Relaxed surfaces of InSe (P63/mmc)

Miller indices refer to the conventional cell with roughly a = 4.0 Å, c = 17.4 Å. A slab's termination, or an adsorbate's site, needn't be the most stable one. Unless it was free, the lattice is the bulk crystal's, which may come from another functional.

A (0001) slab (4 In and 4 Se atoms), relaxed in r2SCAN+rVV10:
8
Lattice="4.0511 0 0 -2.0255 3.5083 0 0 0 28.1791" pbc="T T F"
Se 2.026 1.169 7.236
In 0 2.339 8.486
In 0 2.339 11.274
Se 2.026 1.169 12.523
Se 0 2.339 15.656
In 2.026 1.169 16.905
In 2.026 1.169 19.693
Se 0 2.339 20.944

A (0001) slab (8 In and 8 Se atoms), relaxed in r2SCAN+rVV10 with the first 8 atoms held:
16
Lattice="4.0511 0 0 -2.0255 3.5083 0 0 0 45.0892" pbc="T T F"
Se 0 2.339 15.625
In 2.026 1.169 16.915
In 2.026 1.169 19.719
Se 0 2.339 21.009
Se 2.026 1.169 24.08
In 0 2.339 25.37
In 0 2.339 28.174
Se 2.026 1.169 29.464
Se 2.026 1.169 7.236
In 0 2.339 8.486
In 0 2.339 11.274
Se 2.026 1.169 12.523
Se 0 2.339 32.566
In 2.026 1.169 33.815
In 2.026 1.169 36.603
Se 0 2.339 37.854
